Relaxed point defects in GaAs2In (R3m)

Each is one defect in a periodic cell, named by the atoms that it adds and removes. Nearby atoms may have rearranged, and its site needn't be the most stable one. Unless it was free, the lattice is the bulk crystal's, which may come from another functional.

As in place of one In atom (As47Ga23In22, charge +2), relaxed in r2SCAN:
92
Lattice="0 2.4043 13.6416 12.4931 -2.4043 6.8208 10.4109 10.8193 0" pbc="T T T"
As 8.364 7.232 2.443
As 10.418 10.797 2.435
As 4.182 0.024 2.496
As 6.255 3.588 2.509
In 6.258 6.011 3.418
In 12.506 9.628 3.424
In 6.253 -1.189 3.468
In 4.143 2.42 3.487
In 8.34 2.38 3.469
In 10.42 6.033 3.47
As 10.394 -1.177 6.114
As 4.145 2.391 6.149
As 8.319 2.42 6.113
As 12.486 2.423 6.114
As 6.246 6.015 6.073
As 14.562 6.026 6.076
As 18.721 6.021 6.111
As 10.405 6.056 6.133
As 8.318 9.614 6.075
As 12.504 9.618 6.076
As 16.658 9.631 6.107
Ga 12.49 -2.344 6.805
Ga 2.03 1.178 6.824
Ga 4.154 4.807 6.845
Ga 16.628 4.808 6.849
Ga 14.58 8.414 6.841
Ga 10.407 8.482 6.825
Ga 6.242 1.202 6.882
Ga 10.395 1.231 6.873
Ga 14.567 1.229 6.874
Ga 8.314 4.825 6.851
Ga 12.483 4.83 6.852
Ga 18.723 8.425 6.868
As 6.227 1.23 9.334
As 10.391 1.218 9.318
As 14.569 1.234 9.318
As 4.158 4.774 9.294
As 16.659 4.81 9.293
As 8.358 4.856 9.3
As 12.469 4.866 9.301
As 14.597 8.427 9.29
As 18.735 8.433 9.311
As 2.001 1.163 9.353
As 10.413 8.529 9.356
In 12.483 -0.007 10.226
In 20.817 7.223 10.243
As 10.414 10.824 10.226
In 8.317 0.003 10.304
In 2.048 3.637 10.309
In 6.266 3.642 10.288
In 10.413 3.619 10.285
In 14.557 3.644 10.275
In 8.287 7.241 10.315
In 12.539 7.249 10.314
In 16.668 7.203 10.275
In 14.581 10.792 10.316
As 10.41 10.821 12.787
As 12.497 0.014 12.885
As 2.101 3.63 12.933
As 6.26 3.603 12.929
As 10.41 3.617 12.926
As 14.578 3.613 12.916
As 8.316 7.191 12.942
As 12.499 7.199 12.937
As 16.657 7.218 12.917
As 14.606 10.829 12.943
As 8.368 -0.009 12.966
Ga 8.273 9.585 13.632
Ga 12.542 9.59 13.636
Ga 20.88 9.587 13.642
Ga 4.177 2.416 13.695
Ga 8.34 2.401 13.69
Ga 12.492 2.419 13.661
Ga 6.219 5.993 13.702
Ga 10.406 6.005 13.706
Ga 14.586 6 13.688
Ga 18.722 6 13.658
Ga 16.686 9.605 13.69
As 8.362 2.369 16.135
As 12.503 2.434 16.11
As 14.582 6.019 16.128
As 18.716 5.986 16.107
As 12.493 9.635 16.09
As 16.714 9.634 16.132
As 10.408 6.029 16.153
As 20.913 9.563 16.173
In 10.461 1.224 17.131
In 12.493 4.836 17.111
In 16.63 4.776 17.105
In 14.596 8.431 17.067
In 18.74 8.356 17.129
As 16.656 4.812 19.744

One As vacancy (As45Ga23In23, charge +3), relaxed in r2SCAN:
91
Lattice="0 2.4043 13.6416 12.4931 -2.4043 6.8208 10.4109 10.8193 0" pbc="T T T"
As 4.138 0.055 2.447
As 6.275 3.62 2.48
As 8.399 7.205 2.451
In 16.635 9.61 3.448
In 4.213 2.434 3.502
In 8.339 2.41 3.463
In 6.262 6.015 3.456
In 10.42 5.953 3.504
In 12.816 9.421 3.618
As 10.374 -1.196 6.07
As 4.189 2.404 6.121
As 8.332 2.397 6.101
As 12.492 2.423 6.066
As 6.249 5.997 6.094
As 10.404 5.984 6.122
As 14.566 5.998 6.085
As 18.711 5.984 6.077
As 16.658 9.61 6.091
As 8.329 9.612 6.193
As 12.483 9.611 6.172
Ga 10.429 1.222 6.808
Ga 14.538 1.222 6.814
Ga 18.716 8.36 6.81
Ga 2.117 1.212 6.873
Ga 6.26 1.183 6.859
Ga 4.154 4.81 6.854
Ga 8.309 4.789 6.87
Ga 12.493 4.803 6.864
Ga 16.63 4.788 6.854
Ga 10.407 8.357 6.886
Ga 14.609 8.373 6.871
As 2.089 1.187 9.308
As 6.242 1.206 9.299
As 10.382 1.154 9.264
As 14.613 1.158 9.269
As 4.174 4.821 9.296
As 8.329 4.783 9.311
As 12.508 4.779 9.303
As 16.676 4.8 9.296
As 10.431 8.373 9.322
As 14.599 8.399 9.305
As 18.767 8.464 9.268
In 2.083 3.606 10.203
In 10.409 10.788 10.223
In 8.29 0.021 10.325
In 6.231 3.6 10.277
In 10.413 3.596 10.264
In 14.593 3.597 10.272
In 8.33 7.186 10.285
In 12.524 7.176 10.277
In 16.675 7.198 10.277
In 14.584 10.802 10.257
In 12.493 0.365 10.441
In 20.501 7.023 10.455
As 8.311 0.006 12.942
As 2.107 3.614 12.882
As 6.239 3.613 12.917
As 10.399 3.611 12.906
As 14.576 3.601 12.908
As 8.319 7.205 12.923
As 12.496 7.202 12.913
As 16.666 7.203 12.915
As 10.406 10.773 12.896
As 14.593 10.799 12.896
As 12.491 -0.018 12.995
Ga 4.174 2.359 13.631
Ga 8.28 9.607 13.637
Ga 12.528 9.603 13.631
Ga 8.313 2.414 13.671
Ga 12.478 2.442 13.679
Ga 6.224 6.009 13.676
Ga 10.403 6.01 13.665
Ga 14.573 6.001 13.661
Ga 18.696 5.969 13.715
Ga 16.651 9.592 13.681
Ga 20.776 9.632 13.704
As 8.288 2.423 16.117
As 12.479 2.403 16.116
As 10.415 5.999 16.108
As 14.577 6.015 16.106
As 18.748 5.997 16.148
As 12.446 9.602 16.087
As 16.644 9.621 16.12
As 20.815 9.607 16.137
In 10.375 1.206 17.035
In 12.497 4.81 17.069
In 16.644 4.81 17.1
In 14.574 8.403 17.086
In 18.719 8.406 17.081
As 16.642 4.8 19.74
Ga 12.486 -0.013 19.946

As in place of one Ga atom (As47Ga22In23, charge +2), relaxed in r2SCAN:
92
Lattice="0 2.4043 13.6416 12.4931 -2.4043 6.8208 10.4109 10.8193 0" pbc="T T T"
As 10.409 10.819 0.045
As 4.187 0.019 2.502
As 6.264 3.612 2.482
As 8.329 7.193 2.498
As 10.411 10.822 2.495
In 12.549 9.588 3.443
In 4.187 2.421 3.468
In 8.339 2.411 3.456
In 6.228 6 3.471
In 10.409 6 3.475
In 16.677 9.609 3.459
As 10.393 -1.192 6.087
As 4.173 2.409 6.103
As 8.34 2.399 6.097
As 12.495 2.439 6.087
As 6.248 6.005 6.109
As 10.407 6.027 6.112
As 14.571 6.018 6.098
As 18.712 5.993 6.085
As 8.34 9.625 6.085
As 12.491 9.629 6.084
As 16.674 9.627 6.097
Ga 2.087 1.206 6.833
Ga 14.576 8.414 6.849
Ga 6.251 1.205 6.86
Ga 10.438 1.266 6.892
Ga 14.543 1.265 6.893
Ga 4.156 4.807 6.867
Ga 8.328 4.809 6.865
Ga 12.484 4.836 6.868
Ga 16.624 4.794 6.867
Ga 10.408 8.425 6.86
Ga 18.693 8.357 6.889
As 2.107 1.201 9.285
As 6.255 1.215 9.302
As 10.403 1.221 9.319
As 14.603 1.22 9.32
As 4.179 4.813 9.325
As 8.336 4.815 9.309
As 12.499 4.82 9.31
As 16.663 4.81 9.306
As 10.416 8.426 9.317
As 14.577 8.424 9.295
As 18.727 8.43 9.316
In 2.071 3.601 10.222
In 10.416 10.851 10.215
In 8.32 0.013 10.284
In 12.498 0.068 10.263
In 6.259 3.607 10.282
In 10.414 3.632 10.288
In 14.575 3.631 10.288
In 8.325 7.217 10.268
In 12.5 7.222 10.273
In 16.639 7.208 10.274
In 20.764 7.178 10.264
In 14.593 10.817 10.264
As 8.336 0.007 12.92
As 12.496 -0.005 12.905
As 2.106 3.623 12.909
As 6.243 3.612 12.926
As 10.408 3.62 12.925
As 14.577 3.614 12.924
As 8.336 7.224 12.912
As 12.489 7.234 12.915
As 16.659 7.211 12.911
As 10.41 10.807 12.911
As 14.607 10.807 12.909
Ga 4.204 2.346 13.717
Ga 8.332 2.4 13.688
Ga 12.49 2.409 13.654
Ga 6.237 6.014 13.682
Ga 10.41 6.019 13.681
Ga 14.575 6.014 13.68
Ga 18.734 6.005 13.664
Ga 8.255 9.606 13.71
Ga 12.563 9.612 13.716
Ga 16.682 9.6 13.68
Ga 20.819 9.618 13.652
As 8.342 2.412 16.143
As 12.505 2.428 16.107
As 10.417 6.018 16.124
As 14.584 6.02 16.122
As 18.748 6.014 16.112
As 12.495 9.602 16.142
As 16.661 9.624 16.123
As 20.81 9.611 16.104
In 10.442 1.191 17.034
In 12.499 4.828 17.085
In 16.659 4.816 17.085
In 14.592 8.41 17.105
In 18.729 8.406 17.081
As 16.652 4.797 19.729

Ga in place of one As atom (As45Ga24In23, charge -2), relaxed in r2SCAN:
92
Lattice="0 2.4043 13.6416 12.4931 -2.4043 6.8208 10.4109 10.8193 0" pbc="T T T"
As 4.155 -0.004 2.478
As 6.247 3.616 2.476
As 8.306 7.2 2.474
As 10.41 10.86 2.485
In 4.162 2.402 3.435
In 8.329 2.408 3.443
In 10.412 6.033 3.429
In 12.465 9.6 3.435
In 16.649 9.614 3.444
In 6.25 6.013 3.48
As 10.408 -1.174 6.112
As 4.168 2.404 6.078
As 8.311 2.424 6.091
As 12.489 2.407 6.1
As 6.23 6.015 6.12
As 10.4 5.996 6.075
As 14.563 6.011 6.13
As 18.724 6.005 6.119
As 8.325 9.618 6.087
As 12.483 9.616 6.085
As 16.646 9.616 6.093
Ga 6.236 1.198 6.845
Ga 10.384 1.205 6.84
Ga 14.582 1.202 6.845
Ga 10.399 8.393 6.845
Ga 18.739 8.413 6.841
Ga 2.086 1.2 6.853
Ga 4.158 4.793 6.868
Ga 8.315 4.815 6.858
Ga 12.474 4.806 6.86
Ga 16.649 4.821 6.862
Ga 14.556 8.418 6.867
As 2.052 1.188 9.28
As 6.231 1.201 9.293
As 10.413 1.211 9.295
As 14.57 1.212 9.301
As 4.152 4.802 9.318
As 8.329 4.822 9.309
As 12.49 4.821 9.311
As 16.663 4.813 9.317
As 10.414 8.445 9.272
As 14.569 8.423 9.317
As 18.749 8.416 9.298
In 8.32 0.004 10.254
In 12.487 0.006 10.299
In 2.074 3.572 10.295
In 6.246 3.604 10.271
In 10.405 3.608 10.278
In 14.57 3.611 10.28
In 8.356 7.232 10.29
In 12.463 7.23 10.291
In 16.657 7.223 10.277
In 20.843 7.2 10.258
In 14.542 10.835 10.289
In 10.395 10.818 10.384
As 8.331 0.003 12.895
As 12.496 0.011 12.937
As 2.075 3.627 12.937
As 6.232 3.591 12.917
As 10.406 3.602 12.924
As 14.582 3.591 12.927
As 8.313 7.204 12.933
As 12.514 7.2 12.933
As 16.653 7.218 12.924
Ga 10.409 10.819 12.941
As 14.579 10.8 12.933
Ga 12.409 9.649 13.649
Ga 8.391 9.65 13.637
Ga 10.401 13.137 13.645
Ga 4.144 2.387 13.663
Ga 8.318 2.398 13.673
Ga 12.485 2.403 13.694
Ga 6.249 5.994 13.664
Ga 10.408 6.014 13.665
Ga 14.562 5.994 13.675
Ga 18.731 6.018 13.689
Ga 16.653 9.632 13.669
Ga 20.808 9.622 13.662
As 8.334 2.403 16.125
As 12.491 2.402 16.142
As 10.417 6.018 16.119
As 14.586 6.015 16.131
As 18.751 6.024 16.14
As 12.532 9.596 16.128
As 16.669 9.612 16.125
As 20.842 9.61 16.089
In 10.404 1.171 17.111
In 12.493 4.81 17.096
In 16.665 4.809 17.101
In 14.583 8.417 17.129
In 18.763 8.438 17.117
As 16.663 4.823 19.748

In in place of one As atom (As45Ga23In24, charge -2), relaxed in r2SCAN:
92
Lattice="0 2.4043 13.6416 12.4931 -2.4043 6.8208 10.4109 10.8193 0" pbc="T T T"
As 4.161 -0.003 2.484
As 6.252 3.62 2.468
As 8.29 7.191 2.499
As 10.413 10.884 2.512
In 4.167 2.41 3.426
In 8.328 2.412 3.444
In 10.416 6.025 3.416
In 12.47 9.601 3.432
In 16.656 9.613 3.443
In 6.24 6.004 3.507
As 10.387 -1.131 6.116
As 4.181 2.407 6.063
As 8.3 2.439 6.092
As 12.494 2.415 6.107
As 6.222 6.02 6.141
As 10.392 5.987 6.061
As 18.692 6.014 6.127
As 8.332 9.624 6.083
As 12.482 9.624 6.082
As 16.643 9.617 6.091
As 14.554 6.012 6.152
Ga 2.107 1.211 6.842
Ga 6.236 1.199 6.841
Ga 10.375 1.237 6.841
Ga 14.597 1.222 6.846
Ga 10.401 8.381 6.823
Ga 18.736 8.423 6.849
Ga 12.48 -2.363 6.854
Ga 4.163 4.783 6.882
Ga 8.307 4.823 6.861
Ga 12.462 4.811 6.863
Ga 16.635 4.832 6.875
Ga 14.551 8.424 6.869
As 10.418 8.417 9.244
As 2.084 1.203 9.262
As 6.231 1.205 9.287
As 10.415 1.22 9.295
As 14.571 1.221 9.301
As 4.154 4.804 9.33
As 8.332 4.826 9.312
As 12.49 4.826 9.315
As 16.665 4.814 9.328
As 14.576 8.423 9.319
As 18.749 8.421 9.302
In 8.321 0.015 10.245
In 10.397 10.82 10.244
In 12.49 0.027 10.32
In 2.072 3.578 10.302
In 6.251 3.604 10.272
In 10.407 3.613 10.282
In 14.569 3.616 10.288
In 8.354 7.237 10.293
In 12.473 7.235 10.295
In 16.662 7.223 10.284
In 20.842 7.204 10.253
In 14.552 10.83 10.294
As 8.342 0.011 12.882
As 6.228 3.578 12.917
As 10.413 3.597 12.927
As 14.592 3.574 12.934
As 2.095 3.658 12.943
As 8.299 7.177 12.934
As 12.541 7.161 12.936
As 16.663 7.218 12.93
In 10.414 10.821 12.932
As 14.621 10.797 12.937
As 12.507 0.018 12.951
Ga 20.809 9.634 13.642
Ga 4.147 2.382 13.671
Ga 8.321 2.399 13.673
Ga 12.491 2.405 13.71
Ga 6.241 5.977 13.659
Ga 10.411 6.007 13.665
Ga 14.584 5.969 13.68
Ga 18.739 6.024 13.692
Ga 8.283 9.591 13.672
Ga 12.522 9.585 13.679
Ga 16.684 9.631 13.673
As 8.338 2.406 16.125
As 10.42 6.012 16.115
As 14.594 6.018 16.136
As 18.754 6.029 16.143
As 16.678 9.609 16.129
As 20.819 9.63 16.062
As 12.494 2.413 16.155
As 12.555 9.584 16.152
In 10.409 1.18 17.115
In 12.5 4.821 17.105
In 16.67 4.812 17.109
In 18.77 8.436 17.126
In 14.602 8.412 17.157
As 16.672 4.84 19.755
